Relaxed crystal structures

TbPO4 (I41/amd), relaxed in PBE:
{"group": "I4_1/amd", "origin": 2, "cell": {"a": 7.006, "c": 6.081}, "sites": [["Tb", "4a", 0, 0.75, 0.125], ["P", "4b", 0, 0.25, 0.375], ["O", "16h", 0, 0.0763, 0.2153]]}

LuTaO4 (I41/amd), relaxed in PBE:
{"group": "I4_1/amd", "origin": 2, "cell": {"a": 7.21, "c": 6.671}, "sites": [["Lu", "4a", 0, 0.75, 0.125], ["Ta", "4b", 0, 0.25, 0.375], ["O", "16h", 0, 0.054, 0.1946]]}

SmTaO4 (I41/amd), relaxed in PBE:
{"group": "I4_1/amd", "origin": 2, "cell": {"a": 7.463, "c": 6.765}, "sites": [["Sm", "4a", 0, 0.75, 0.125], ["Ta", "4b", 0, 0.25, 0.375], ["O", "16h", 0, 0.0609, 0.1961]]}
